Relaxed point defects in Sr3Ca3Sc2Ir2O12 (R32)

Each is one defect in a periodic cell, named by the atoms that it adds and removes. Nearby atoms may have rearranged, and its site needn't be the most stable one. Unless it was free, the lattice is the bulk crystal's, which may come from another functional.

One O vacancy (Ca9Ir6O35Sc6Sr9, charge +1, atomic moments summing to 1 μB), loosely relaxed in r2SCAN:
65
Lattice="4.7363 -8.2036 0 -4.7363 -8.2036 0 0 0 -11.0448" pbc="T T T"
Sr -1.74 -13.371 -11.04
Sr -1.182 -8.219 -11.029
Sc 4.686 -8.2 -10.927
O 0.676 -12.397 -10.649
O -1.616 -10.775 -10.642
O 0.937 -9.622 -10.623
Ir -0.008 -5.5 -10.179
O 3.762 -9.469 -9.556
O -3.172 -8.319 -9.648
O -0.707 -14.974 -9.537
Sc -0.002 -10.941 -9.201
Ca 1.722 -7.953 -9.188
Ca -3.002 -5.715 -9.22
Ca 1.283 -2.777 -9.216
O 1.537 -5.227 -8.854
O -0.987 -4.25 -8.864
O -0.587 -6.949 -8.836
Ir 4.734 -8.203 -8.237
O 0.93 -12.266 -7.799
O -1.625 -11.093 -7.8
O 0.654 -9.485 -7.774
Sr -1.251 -13.674 -7.365
Sr 2.979 -10.653 -7.359
Sr -1.776 -8.503 -7.37
Sc -0.007 -5.467 -7.391
O 3.135 -8.043 -6.97
O -3.83 -6.913 -6.88
O 0.642 -1.452 -6.878
Ir -0.017 -10.97 -6.471
O -0.981 -6.691 -5.94
O 1.547 -5.704 -5.941
O -0.567 -3.999 -5.936
Ca 1.26 -8.199 -5.604
Ca 1.734 -13.403 -5.521
Ca 1.736 -3.01 -5.522
Sc 4.667 -8.212 -5.44
O -0.921 -9.675 -5.158
O -0.676 -12.395 -5.135
O 1.551 -10.884 -5.148
Ir 0.001 -5.456 -4.615
O 3.017 -8.401 -4.189
O 0.701 -14.95 -3.995
O -3.745 -9.491 -3.988
Sr -1.662 -7.869 -3.771
Sc -0.012 -10.937 -3.714
Sr 2.982 -5.816 -3.697
Sr -1.231 -2.704 -3.71
O 0.633 -6.937 -3.281
O -1.602 -5.237 -3.287
O 0.978 -4.176 -3.297
Ir -4.469 -8.181 -2.609
O -0.891 -12.213 -2.247
O 1.576 -10.999 -2.23
O -0.693 -9.479 -2.221
Ca 1.643 -8.498 -1.956
Ca 1.272 -13.509 -1.878
Ca -2.955 -10.785 -1.87
Sc -0.006 -5.474 -1.872
O -0.64 -15.073 -1.406
O -0.415 -1.425 -1.398
Ir -0.004 -10.915 -0.91
O 1 -6.78 -0.469
O -1.629 -5.738 -0.472
O 0.632 -4.013 -0.442
Sr -1.734 -3.032 -0.005

One Ca vacancy (Ca8Ir6O36Sc6Sr9, charge -2), loosely relaxed in r2SCAN:
65
Lattice="4.7363 -8.2036 0 -4.7363 -8.2036 0 0 0 -11.0448" pbc="T T T"
Sr 2.979 -11.222 -11.03
O 0.651 -12.442 -10.674
O -1.625 -10.778 -10.674
O 0.957 -9.644 -10.651
Ir 0.003 -5.46 -10.107
O -0.566 -14.943 -9.606
O 3.82 -9.46 -9.594
O -3.121 -8.403 -9.607
Sc -0.021 -10.973 -9.249
Ca -2.992 -5.753 -9.198
Ca 1.256 -2.71 -9.197
Ca 1.719 -7.951 -9.101
O -0.596 -6.916 -8.79
O 1.575 -5.312 -8.816
O -0.917 -4.181 -8.771
Ir -4.696 -8.195 -8.277
O 0.618 -9.564 -7.884
O 0.947 -12.271 -7.831
O -1.623 -11.109 -7.832
Sr -1.25 -13.689 -7.356
Sr 2.914 -10.557 -7.28
Sr -1.661 -8.503 -7.295
Sc -0.002 -5.44 -7.298
O 3.172 -7.99 -7.008
O -3.77 -6.906 -6.946
O 0.653 -1.467 -6.945
Ir -0.025 -11.001 -6.488
O -1.086 -6.577 -5.893
O 1.543 -5.376 -5.906
O -0.639 -3.955 -5.88
Ca 1.715 -13.41 -5.52
Sc 4.698 -8.203 -5.524
Ca 1.714 -2.995 -5.528
O -0.638 -12.451 -5.169
O -1.087 -9.829 -5.156
O 1.543 -11.028 -5.142
Ir -0.025 -5.404 -4.561
O 0.654 -14.938 -4.102
O -3.771 -9.5 -4.102
O 3.174 -8.414 -4.041
Sc -0.003 -10.965 -3.75
Sr -1.661 -7.903 -3.754
Sr 2.914 -5.848 -3.77
Sr -1.251 -2.717 -3.69
O 0.618 -6.84 -3.164
O -1.624 -5.297 -3.218
O 0.947 -4.134 -3.218
Ir -4.696 -8.21 -2.771
O -0.919 -12.223 -2.278
O -0.595 -9.488 -2.259
O 1.575 -11.094 -2.233
Ca 1.256 -13.695 -1.854
Ca -2.992 -10.652 -1.85
Ca 1.718 -8.454 -1.945
Sc -0.022 -5.433 -1.8
O 3.823 -6.942 -1.454
O -3.121 -8.005 -1.439
O -0.569 -1.461 -1.442
Ir 0.003 -10.945 -0.941
O 0.957 -6.761 -0.399
O -1.625 -5.627 -0.375
O 0.65 -3.962 -0.374
Sc -4.703 -8.202 -0.001
Sr -1.192 -8.203 -0.001
Sr 2.979 -5.183 -0.019

One Sc vacancy (Ca9Ir6O36Sc5Sr9, charge -3), loosely relaxed in r2SCAN:
65
Lattice="4.7363 -8.2036 0 -4.7363 -8.2036 0 0 0 -11.0448" pbc="T T T"
Sr -1.227 -8.205 -11.044
O 0.646 -12.414 -10.643
O -1.606 -10.759 -10.642
O 0.953 -9.639 -10.642
Ir -0.002 -5.469 -10.12
O -0.627 -14.93 -9.605
O 3.773 -9.484 -9.607
O -3.149 -8.397 -9.605
Sc -0.002 -10.937 -9.21
Ca 1.724 -7.944 -9.176
Ca -3.015 -5.728 -9.177
Ca 1.278 -2.734 -9.177
O -0.62 -6.912 -8.793
O 1.556 -5.284 -8.792
O -0.942 -4.212 -8.792
Ir 4.733 -8.202 -8.29
O 1.014 -12.162 -7.821
O -1.573 -11.207 -7.819
O 0.55 -9.442 -7.817
Sr -1.208 -13.768 -7.318
Sr 3.051 -10.567 -7.321
Sr -1.849 -8.481 -7.325
Sc -0.004 -5.469 -7.329
O 2.959 -8.021 -7.2
O -3.694 -6.759 -7.196
O 0.725 -1.627 -7.198
Ir -0.003 -10.937 -6.487
O -1.03 -6.672 -5.888
O 1.551 -5.757 -5.887
O -0.531 -3.977 -5.886
Ca 1.645 -13.555 -5.521
Ca 1.439 -8.203 -5.523
Ca 1.643 -2.851 -5.524
O -0.528 -12.43 -5.159
O 1.551 -10.646 -5.158
O -1.031 -9.735 -5.159
Ir -0.004 -5.468 -4.558
O 0.725 -14.779 -3.847
O -3.695 -9.648 -3.848
O 2.958 -8.385 -3.845
Sc -0.003 -10.936 -3.717
Sr -1.849 -7.927 -3.723
Sr 3.053 -5.839 -3.725
Sr -1.209 -2.64 -3.724
O 0.55 -6.963 -3.228
O -1.575 -5.201 -3.228
O 1.014 -4.244 -3.225
Ir 4.732 -8.203 -2.754
O -0.942 -12.193 -2.254
O 1.556 -11.125 -2.253
O -0.62 -9.493 -2.253
Ca 1.277 -13.67 -1.869
Ca -3.014 -10.679 -1.867
Ca 1.725 -8.462 -1.869
Sc -0.003 -5.47 -1.835
O -3.149 -8.011 -1.44
O 3.772 -6.922 -1.438
O -0.627 -1.476 -1.44
Ir -0.003 -10.937 -0.926
O 0.952 -6.768 -0.404
O -1.606 -5.648 -0.403
O 0.646 -3.991 -0.401
Sc 4.733 -8.203 0
Sr 2.979 -5.16 0
Sr -1.757 -3.042 -0.002

One Sc vacancy (Ca9Ir6O36Sc5Sr9, charge -2, atomic moments summing to 1 μB), loosely relaxed in r2SCAN:
65
Lattice="4.7363 -8.2036 0 -4.7363 -8.2036 0 0 0 -11.0448" pbc="T T T"
O 0.643 -12.416 -10.636
O -1.607 -10.758 -10.635
O 0.952 -9.637 -10.635
Ir -0.003 -5.471 -10.127
O -0.635 -14.961 -9.593
O 3.794 -9.477 -9.596
O -3.174 -8.384 -9.592
Sc -0.003 -10.935 -9.202
Ca 1.698 -7.938 -9.178
Ca -2.999 -5.71 -9.177
Ca 1.284 -2.761 -9.177
O -0.627 -6.912 -8.801
O 1.558 -5.291 -8.801
O -0.937 -4.208 -8.799
Ir 4.732 -8.204 -8.272
O 1.006 -12.17 -7.805
O -1.579 -11.191 -7.802
O 0.565 -9.441 -7.801
Sr -1.216 -13.74 -7.319
Sr 3.034 -10.586 -7.32
Sr -1.821 -8.484 -7.32
Sc -0.002 -5.469 -7.335
O 2.994 -8.024 -7.201
O -3.712 -6.78 -7.198
O 0.717 -1.594 -7.198
Ir -0.003 -10.934 -6.474
O -1.031 -6.669 -5.893
O 1.554 -5.763 -5.895
O -0.524 -3.972 -5.893
Ca 1.642 -13.558 -5.521
Ca 1.44 -8.2 -5.523
Ca 1.646 -2.85 -5.524
O -0.527 -12.429 -5.153
O -1.037 -9.737 -5.15
O 1.552 -10.636 -5.15
Ir -0.001 -5.466 -4.571
O 0.713 -14.803 -3.847
O -3.714 -9.618 -3.845
O 2.994 -8.375 -3.844
Sc -0.003 -10.936 -3.71
Sr -1.823 -7.918 -3.724
Sr 3.035 -5.816 -3.727
Sr -1.217 -2.665 -3.724
O 0.568 -6.962 -3.246
O -1.576 -5.212 -3.241
O 1.007 -4.231 -3.24
Ir 4.733 -8.207 -2.775
O -0.938 -12.199 -2.246
O 1.557 -11.118 -2.245
O -0.628 -9.495 -2.245
Ca 1.285 -13.648 -1.872
Ca -2.997 -10.7 -1.864
Ca 1.698 -8.469 -1.869
Sc 0 -5.47 -1.843
O -3.173 -8.031 -1.455
O 3.796 -6.941 -1.452
O -0.631 -1.456 -1.451
Ir -0.004 -10.937 -0.919
O 0.954 -6.77 -0.411
O -1.606 -5.651 -0.412
O 0.647 -3.992 -0.407
Sr -1.233 -8.203 0
Sc 4.729 -8.212 0
Sr 2.982 -5.165 -0.001
Sr -1.758 -3.045 -0.001

One Ir vacancy (Ca9Ir5O36Sc6Sr9, charge -3), loosely relaxed in r2SCAN:
65
Lattice="4.7363 -8.2036 0 -4.7363 -8.2036 0 0 0 -11.0448" pbc="T T T"
Sc 4.732 -8.202 -10.78
O 0.678 -12.402 -10.663
O -1.609 -10.789 -10.664
O 0.926 -9.616 -10.665
Ir -0.002 -5.468 -10.137
O -0.598 -14.864 -9.623
O 3.694 -9.487 -9.627
O -3.107 -8.455 -9.627
Sc 0 -10.936 -9.246
Ca 1.99 -7.976 -9.098
Ca -3.173 -5.936 -9.095
Ca 1.179 -2.485 -9.097
O -0.836 -6.792 -8.801
O 1.561 -5.523 -8.801
O -0.731 -4.082 -8.801
O 0.977 -12.211 -7.834
O -1.595 -11.146 -7.836
O 0.614 -9.448 -7.832
Sr -1.2 -13.756 -7.395
Sr 3.043 -10.561 -7.395
Sr -1.843 -8.488 -7.394
Sc -0.003 -5.467 -7.373
O 3.021 -7.998 -6.868
O -3.706 -6.817 -6.867
O 0.684 -1.585 -6.876
Ir -0.003 -10.936 -6.5
O -0.787 -6.83 -5.902
O 1.573 -5.468 -5.903
O -0.788 -4.102 -5.902
Sc 0.002 -0.001 -5.773
Ca 1.702 -13.381 -5.482
Ca -2.974 -11.191 -5.484
Ca 1.263 -8.237 -5.486
O -0.567 -12.394 -5.153
O 1.54 -10.694 -5.151
O -0.983 -9.721 -5.151
Ir -0.001 -5.465 -4.583
O 0.622 -14.915 -4.081
O -3.765 -9.479 -4.094
O 3.135 -8.405 -4.086
Sc -0.002 -10.938 -3.692
Sr -1.803 -7.904 -3.718
Sr 3.014 -5.81 -3.72
Sr -1.215 -2.685 -3.719
O 0.695 -6.942 -3.265
O -1.626 -5.328 -3.264
O 0.928 -4.124 -3.264
Ir 4.734 -8.203 -2.763
O -0.85 -12.273 -2.264
O 1.579 -11.009 -2.263
O -0.733 -9.534 -2.264
Sc 0 -5.467 -1.851
Ca 1.237 -13.766 -1.802
Ca -3.075 -10.59 -1.79
Ca 1.829 -8.45 -1.796
O -3.181 -7.947 -1.44
O 3.736 -6.983 -1.437
O -0.56 -1.478 -1.444
Ir -0.002 -10.938 -0.937
O 0.906 -6.779 -0.451
O -1.591 -5.598 -0.454
O 0.682 -4.026 -0.45
Sr -1.219 -8.188 -0.002
Sr 2.965 -5.158 -0.005
Sr -1.749 -3.054 -0.003

One interstitial O atom (Ca9Ir6O37Sc6Sr9, charge -2), loosely relaxed in r2SCAN:
67
Lattice="4.7363 -8.2036 0 -4.7363 -8.2036 0 0 0 -11.0448" pbc="T T T"
Sc -0.002 -16.4 -11.033
O 0.611 -12.414 -10.668
O -1.59 -10.707 -10.686
O 1.008 -9.614 -10.69
Ir -0.041 -5.521 -10.177
O -0.662 -14.985 -9.64
O 3.912 -9.524 -9.567
O -3.165 -8.291 -9.595
Sc 0.076 -10.885 -9.247
Ca 1.754 -7.917 -9.184
Ca -3.079 -5.731 -9.195
Ca 1.328 -2.655 -9.239
O 1.602 -5.603 -8.966
O -0.603 -6.986 -8.896
O -1.248 -4.399 -8.946
Ir 0.011 -16.34 -8.25
O -1.471 -10.962 -7.918
O 0.959 -12.164 -7.809
O 0.745 -9.429 -7.777
Sr -1.37 -13.554 -7.386
Sr 3.167 -10.702 -7.375
Sr -1.722 -8.439 -7.384
Sc 0.019 -5.359 -7.386
O 0.815 -3.626 -7.408
O -3.888 -6.734 -6.985
O 3.145 -7.984 -6.94
O -3.973 -9.37 -6.783
Ir 0.02 -10.873 -6.489
O -0.979 -6.778 -5.87
O 1.526 -5.854 -5.847
O -1.056 -4.166 -5.753
Ca 1.647 -13.351 -5.555
Ca -3.006 -11.1 -5.593
Ca 1.266 -8.189 -5.561
Sc -0.038 -16.281 -5.485
O -0.685 -12.331 -5.178
O -0.959 -9.639 -5.153
O 1.521 -10.663 -5.105
Ir -0.069 -5.503 -4.581
O -3.822 -9.486 -4.056
O 3.102 -8.342 -4.071
O 0.635 -14.864 -4.047
Sc -0.029 -10.9 -3.719
Sr -1.777 -7.881 -3.698
Sr 2.926 -5.734 -3.697
Sr -1.26 -2.734 -3.703
O 0.678 -6.938 -3.256
O 0.899 -4.156 -3.264
O -1.64 -5.299 -3.234
Ir 4.712 -8.176 -2.758
O -1.017 -12.135 -2.253
O 1.543 -11.173 -2.268
O -0.576 -9.445 -2.259
Ca 1.245 -13.647 -1.858
Ca -3.044 -10.673 -1.865
Ca 1.727 -8.459 -1.863
Sc -0.018 -5.464 -1.857
O -0.688 -1.413 -1.455
O -3.181 -8.077 -1.449
O 3.835 -6.877 -1.439
Ir -0.003 -10.918 -0.946
O 0.978 -6.764 -0.473
O -1.649 -5.636 -0.469
O 0.625 -3.983 -0.439
Sr -1.228 -8.187 -0.016
Sr 2.954 -5.148 -0.006
Sr -1.751 -3.062 -0.004

One interstitial O atom (Ca9Ir6O37Sc6Sr9, charge -1, atomic moments summing to 0.9 μB), loosely relaxed in r2SCAN:
67
Lattice="4.7363 -8.2036 0 -4.7363 -8.2036 0 0 0 -11.0448" pbc="T T T"
Sc 4.726 -8.192 -11.032
O 0.624 -12.417 -10.675
O -1.591 -10.712 -10.687
O 1.006 -9.609 -10.689
Ir -0.038 -5.523 -10.176
O -0.695 -14.981 -9.628
O 3.908 -9.523 -9.562
O -3.175 -8.279 -9.591
Sc 0.076 -10.887 -9.249
Ca 1.756 -7.931 -9.183
Ca -3.098 -5.737 -9.195
Ca 1.332 -2.639 -9.224
O 1.569 -5.56 -8.985
O -1.219 -4.416 -8.964
O -0.589 -6.986 -8.892
Ir -0.001 -16.333 -8.249
O -1.473 -10.965 -7.913
O 0.97 -12.171 -7.813
O 0.752 -9.437 -7.78
Sr -1.373 -13.553 -7.385
Sr 3.165 -10.695 -7.373
Sr -1.726 -8.443 -7.386
Sc -0.001 -5.387 -7.381
O 0.808 -3.657 -7.395
O 0.839 -14.938 -6.98
O 3.134 -7.978 -6.939
O -3.983 -9.379 -6.798
Ir 0.026 -10.881 -6.495
O -0.992 -6.764 -5.873
O 1.497 -5.853 -5.825
O -1.006 -4.177 -5.736
Ca 1.633 -13.348 -5.56
Ca -2.988 -11.084 -5.591
Ca 1.268 -8.218 -5.561
Sc -0.039 -16.28 -5.487
O -0.692 -12.33 -5.185
O -0.937 -9.634 -5.16
O 1.538 -10.703 -5.117
Ir -0.073 -5.503 -4.582
O -3.817 -9.479 -4.059
O 3.096 -8.339 -4.067
O 0.637 -14.861 -4.049
Sc -0.023 -10.906 -3.72
Sr -1.787 -7.896 -3.695
Sr 2.947 -5.732 -3.692
Sr -1.254 -2.713 -3.688
O 0.661 -6.92 -3.273
O 0.902 -4.159 -3.275
O -1.62 -5.306 -3.232
Ir 4.711 -8.172 -2.76
O -1.006 -12.136 -2.253
O 1.548 -11.171 -2.267
O -0.576 -9.447 -2.26
Ca 1.25 -13.652 -1.852
Ca -3.036 -10.663 -1.864
Ca 1.723 -8.457 -1.864
Sc -0.009 -5.447 -1.856
O -0.682 -1.409 -1.456
O -3.188 -8.062 -1.45
O 3.818 -6.884 -1.444
Ir 0.003 -10.916 -0.945
O 0.956 -6.753 -0.469
O -1.624 -5.64 -0.454
O 0.627 -3.986 -0.433
Sr -1.763 -13.341 -0.02
Sr -1.24 -8.204 -0.018
Sr -1.753 -3.043 -0.011

One interstitial Sr atom (Ca9Ir6O36Sc6Sr10, charge +2), loosely relaxed in r2SCAN:
67
Lattice="4.7363 -8.2036 0 -4.7363 -8.2036 0 0 0 -11.0448" pbc="T T T"
Sr 2.841 -11.268 -10.962
Sr -1.192 -8.136 -11.018
Sc 4.541 -7.892 -10.972
Sr 2.907 -5.081 -11.013
O 0.573 -12.411 -10.542
O -1.647 -10.738 -10.492
O 0.904 -9.632 -10.526
Ir -0.053 -5.483 -10.112
O 3.931 -9.509 -9.63
O -3.249 -8.226 -9.637
O -0.805 -14.917 -9.47
Sc -0.021 -10.93 -9.108
Ca 1.648 -7.895 -9.095
Ca -3.028 -5.716 -9.112
O -0.655 -6.949 -8.816
O 1.492 -5.39 -8.737
O -1.051 -4.3 -8.748
Sr 1.127 -2.958 -8.716
Ir 4.71 -8.195 -8.232
O 0.952 -12.211 -7.709
O 0.6 -9.441 -7.69
O -1.597 -11.166 -7.6
Sr -1.24 -13.703 -7.281
Sr 2.919 -10.624 -7.298
Sr -1.782 -8.512 -7.315
Sc -0.071 -5.558 -7.297
O 3.121 -8.072 -6.889
O -3.836 -6.883 -6.908
O 0.659 -1.43 -6.872
Ir 0.006 -10.943 -6.359
O -0.996 -6.759 -5.855
O 1.541 -5.697 -5.879
O -0.561 -4.005 -5.924
Ca 1.712 -13.426 -5.478
Ca 1.281 -8.197 -5.472
Sc 4.717 -8.192 -5.465
Ca 1.711 -3.041 -5.518
O -0.544 -12.423 -5.062
O 1.616 -10.708 -5.086
O -1.027 -9.764 -5.008
Ir -0.012 -5.468 -4.576
O -3.828 -9.524 -4.052
O 0.693 -14.967 -4.046
O 3.116 -8.342 -4.044
Sc 0.117 -10.947 -3.663
Sr 2.989 -5.794 -3.666
Sr -1.744 -7.839 -3.65
Sr -1.228 -2.72 -3.608
O 0.985 -4.178 -3.316
O 0.616 -6.938 -3.243
O -1.615 -5.248 -3.249
Ir 4.712 -8.197 -2.716
Ca -2.626 -10.707 -2.489
O -0.901 -12.179 -2.227
O -0.575 -9.485 -2.216
O 1.553 -11.132 -2.119
Ca 1.248 -13.619 -1.843
Ca 1.688 -8.466 -1.826
Sc -0.026 -5.462 -1.838
O 3.854 -6.769 -1.478
O -3.218 -8.152 -1.358
O 3.889 -9.477 -1.316
Ir -0.039 -10.92 -0.833
O 0.947 -6.738 -0.411
O -1.629 -5.634 -0.428
O 0.585 -3.976 -0.43
Ca 1.066 -1.867 -0.135

One interstitial Sr atom (Ca9Ir6O36Sc6Sr10, charge +1, atomic moments summing to 0.6 μB), loosely relaxed in r2SCAN:
67
Lattice="4.7363 -8.2036 0 -4.7363 -8.2036 0 0 0 -11.0448" pbc="T T T"
Sr 2.848 -11.26 -10.972
Sr -1.202 -8.143 -11.015
Sc 4.551 -7.919 -10.989
Sr 2.91 -5.09 -11.014
O 0.588 -12.416 -10.545
O -1.626 -10.753 -10.455
O 0.91 -9.622 -10.524
Ir -0.058 -5.498 -10.099
O 3.915 -9.507 -9.622
O -3.246 -8.231 -9.636
O -0.789 -14.92 -9.479
Sc -0.008 -10.935 -9.108
Ca 1.659 -7.894 -9.104
Ca -3.03 -5.732 -9.125
O -0.662 -6.959 -8.794
O 1.496 -5.404 -8.736
O -1.052 -4.298 -8.743
Sr 1.121 -2.948 -8.712
Ir 4.711 -8.197 -8.233
O 0.958 -12.24 -7.715
O 0.619 -9.437 -7.702
O -1.585 -11.161 -7.61
Sr -1.237 -13.706 -7.285
Sr 2.922 -10.622 -7.29
Sr -1.777 -8.511 -7.312
Sc -0.075 -5.554 -7.291
O 3.116 -8.066 -6.895
O -3.834 -6.886 -6.907
O 0.657 -1.433 -6.869
Ir 0.03 -10.938 -6.38
O -1.02 -6.739 -5.86
O 1.535 -5.69 -5.87
O -0.589 -4.01 -5.906
Ca 1.713 -13.415 -5.483
Ca 1.265 -8.205 -5.464
Sc 4.711 -8.187 -5.467
Ca 1.759 -3.047 -5.489
O -0.517 -12.442 -5.098
O 1.613 -10.705 -5.086
O -0.905 -9.64 -5.09
Ir -0.029 -5.471 -4.566
O -3.835 -9.504 -4.079
O 0.686 -14.958 -4.048
O 3.108 -8.332 -4.049
Sc 0.045 -10.946 -3.67
Sr -1.749 -7.845 -3.652
Sr 2.984 -5.771 -3.661
Sr -1.237 -2.716 -3.602
O 0.945 -4.197 -3.291
O 0.611 -6.936 -3.232
O -1.628 -5.255 -3.239
Ir 4.703 -8.189 -2.719
Ca -2.613 -10.702 -2.56
O -0.875 -12.224 -2.177
O -0.571 -9.464 -2.192
O 1.533 -11.123 -2.128
Ca 1.23 -13.615 -1.836
Ca 1.678 -8.472 -1.821
Sc -0.034 -5.465 -1.824
O 3.83 -6.778 -1.476
O -3.228 -8.1 -1.359
O 3.874 -9.47 -1.318
Ir -0.037 -10.922 -0.823
O 0.94 -6.75 -0.396
O -1.638 -5.635 -0.413
O 0.575 -4.012 -0.398
Ca -3.622 -10.118 -0.178

One interstitial Ca atom (Ca10Ir6O36Sc6Sr9, charge +2), loosely relaxed in r2SCAN:
67
Lattice="4.7363 -8.2036 0 -4.7363 -8.2036 0 0 0 -11.0448" pbc="T T T"
Sr 2.969 -5.159 -11.027
O 0.607 -12.433 -10.665
O -1.614 -10.704 -10.739
O 0.966 -9.655 -10.655
Ir 0.004 -5.462 -10.125
Ca 1.141 -2.44 -9.798
O 3.759 -9.413 -9.624
O -3.224 -8.375 -9.631
O -0.603 -14.953 -9.543
Sc -0.004 -10.941 -9.259
Ca -3.079 -5.786 -9.26
Ca 1.745 -7.962 -9.24
O -0.839 -6.905 -8.886
O -0.703 -4.089 -8.761
O 1.521 -5.536 -8.722
Ir -0.01 -0.022 -8.245
O -1.614 -11.141 -7.901
O 0.942 -12.239 -7.839
O 0.605 -9.461 -7.817
Sr 2.882 -10.614 -7.391
Sr -1.8 -8.59 -7.365
Sc -0.166 -5.751 -7.364
Ca 1.099 -3.573 -7.364
Sr -1.163 -13.753 -7.337
O 3.136 -8.038 -6.892
O -3.762 -6.94 -6.911
O 0.63 -1.499 -6.837
Ir -0.021 -10.957 -6.488
O 1.543 -5.397 -5.966
O -0.821 -4.185 -6.004
O -0.823 -6.914 -5.844
Ca 1.7 -13.4 -5.487
Ca 1.264 -8.291 -5.476
Sc -0.001 -0.007 -5.472
O 1.554 -10.735 -5.188
O -0.565 -12.39 -5.109
O -0.915 -9.715 -5.102
Ca -2.692 -11.173 -4.924
Ir 0.001 -5.462 -4.601
O 0.628 -14.927 -4.076
O 3.135 -8.424 -4.068
O -3.734 -9.483 -3.99
Sc 0.093 -10.935 -3.653
Sr -1.728 -7.874 -3.66
Sr 3.001 -5.818 -3.669
Sr -1.224 -2.743 -3.701
O 0.712 -6.893 -3.26
O -1.596 -5.342 -3.269
O 0.915 -4.129 -3.265
Ir -0.001 -16.396 -2.739
O -1.017 -12.124 -2.289
O -0.549 -9.453 -2.251
O 1.607 -11.167 -2.23
Ca 1.301 -13.668 -1.846
Ca -2.987 -10.638 -1.839
Ca 1.717 -8.44 -1.84
Sc 0.001 -5.465 -1.841
O 3.735 -6.915 -1.459
O -3.183 -7.934 -1.434
O -0.535 -1.466 -1.401
Ir 0.004 -10.93 -0.949
O 0.904 -6.786 -0.412
O -1.593 -5.565 -0.42
O 0.696 -4 -0.414
Sr 2.933 -11.246 -0.02
Sr -1.224 -8.169 -0.026
Sc 4.686 -8.115 -0.034

One interstitial Ca atom (Ca10Ir6O36Sc6Sr9, charge +1, atomic moments summing to 0.7 μB), loosely relaxed in r2SCAN:
67
Lattice="4.7363 -8.2036 0 -4.7363 -8.2036 0 0 0 -11.0448" pbc="T T T"
Sr 2.969 -5.159 -11.025
O 0.619 -12.437 -10.663
O -1.595 -10.713 -10.738
O 0.97 -9.646 -10.654
Ir 0 -5.469 -10.125
Ca 1.126 -2.443 -9.838
O -0.606 -14.952 -9.557
O 3.743 -9.411 -9.615
O -3.212 -8.348 -9.609
Sc 0.004 -10.941 -9.256
Ca -3.068 -5.792 -9.252
Ca 1.754 -7.956 -9.234
O -0.838 -6.912 -8.884
O -0.733 -4.106 -8.767
O 1.521 -5.55 -8.729
Ir 4.722 -8.215 -8.241
O -1.59 -11.131 -7.916
O 0.947 -12.243 -7.837
O 0.618 -9.458 -7.816
Sr 2.894 -10.622 -7.385
Sr -1.802 -8.591 -7.365
Sc -0.158 -5.737 -7.367
Ca 1.12 -3.523 -7.363
Sr -1.177 -13.742 -7.344
O 3.127 -8.033 -6.893
O -3.767 -6.926 -6.911
O 0.624 -1.468 -6.821
Ir -0.013 -10.955 -6.49
O 1.543 -5.426 -5.962
O -0.831 -4.188 -5.999
O -0.833 -6.913 -5.845
Ca 1.702 -13.392 -5.496
Ca 1.253 -8.283 -5.482
Sc 4.731 -8.2 -5.474
O 1.56 -10.737 -5.17
O -0.559 -12.4 -5.116
O -0.896 -9.692 -5.116
Ca -2.685 -11.189 -4.889
Ir -0.003 -5.466 -4.602
O 0.634 -14.917 -4.077
O 3.126 -8.417 -4.072
O -3.746 -9.474 -3.992
Sc 0.078 -10.936 -3.656
Sr -1.731 -7.881 -3.662
Sr 2.999 -5.817 -3.667
Sr -1.221 -2.743 -3.704
O 0.71 -6.902 -3.263
O -1.599 -5.346 -3.267
O 0.915 -4.142 -3.252
Ir 4.723 -8.185 -2.746
O -0.971 -12.171 -2.259
O 1.61 -11.181 -2.231
O -0.542 -9.453 -2.242
Ca 1.29 -13.668 -1.852
Ca -2.982 -10.617 -1.837
Ca 1.724 -8.45 -1.833
Sc -0.003 -5.472 -1.842
O 3.723 -6.924 -1.455
O -3.183 -7.923 -1.447
O -0.599 -1.451 -1.434
Ir 0.017 -10.938 -0.943
O 0.903 -6.793 -0.415
O -1.598 -5.572 -0.421
O 0.688 -4.01 -0.428
Sr 2.938 -11.249 -0.02
Sr -1.231 -8.176 -0.023
Sc 4.698 -8.139 -0.03

One interstitial Sc atom (Ca9Ir6O36Sc7Sr9, charge +3), loosely relaxed in r2SCAN:
67
Lattice="4.7363 -8.2036 0 -4.7363 -8.2036 0 0 0 -11.0448" pbc="T T T"
Sr 2.968 -5.16 -11.028
O 0.594 -12.444 -10.672
O -1.61 -10.705 -10.726
O 0.951 -9.678 -10.638
Ir 0.019 -5.42 -10.107
Ca 1.1 -2.415 -9.866
O 3.717 -9.392 -9.639
O -3.244 -8.364 -9.627
O -0.625 -14.967 -9.516
Sc -0.035 -10.96 -9.265
Ca -3.134 -5.834 -9.285
Ca 1.738 -7.973 -9.249
O -0.9 -6.845 -8.882
O 1.52 -5.531 -8.68
O -0.426 -3.925 -8.713
Ir 4.706 -8.251 -8.244
O 0.924 -12.266 -7.86
O -1.734 -11.204 -7.83
O 0.549 -9.483 -7.837
Sr 2.846 -10.608 -7.416
Sr -1.804 -8.589 -7.364
Sc -0.166 -5.762 -7.371
Sc 1.093 -3.536 -7.35
Sr -1.149 -13.773 -7.32
O 3.116 -8.059 -6.874
O -3.76 -6.995 -6.892
O 0.616 -1.618 -6.886
Ir -0.032 -10.985 -6.487
O -0.798 -4.171 -6.057
O 1.554 -5.071 -6.014
O -0.752 -6.924 -5.851
Ca 1.698 -13.419 -5.482
Sc -0.006 -0.04 -5.465
Ca 1.247 -8.36 -5.448
O 1.559 -10.763 -5.221
O -0.521 -12.413 -5.092
O -0.88 -9.719 -5.102
Ca -2.627 -11.197 -4.851
Ir 0.032 -5.424 -4.625
O 0.617 -14.948 -4.087
O 3.133 -8.443 -4.059
O -3.727 -9.481 -4.002
Sr -1.719 -7.88 -3.668
Sr 3.02 -5.831 -3.654
Sr -1.215 -2.742 -3.703
Sc 0.114 -10.946 -3.643
O 0.733 -6.864 -3.275
O -1.574 -5.378 -3.311
O 0.897 -4.116 -3.251
Ir -4.734 -8.201 -2.737
O -1.022 -12.118 -2.301
O -0.537 -9.449 -2.25
O 1.615 -11.172 -2.226
Ca 1.318 -13.676 -1.85
Ca -2.981 -10.626 -1.838
Ca 1.703 -8.433 -1.839
Sc 0.003 -5.463 -1.844
O 3.715 -6.929 -1.459
O -3.182 -7.917 -1.433
O -0.506 -1.48 -1.389
Ir -0.001 -10.934 -0.948
O 0.859 -6.788 -0.375
O -1.575 -5.53 -0.417
O 0.724 -4.016 -0.431
Sr 2.917 -11.239 -0.033
Sr -1.234 -8.164 -0.017
Sc 4.671 -8.113 -0.041
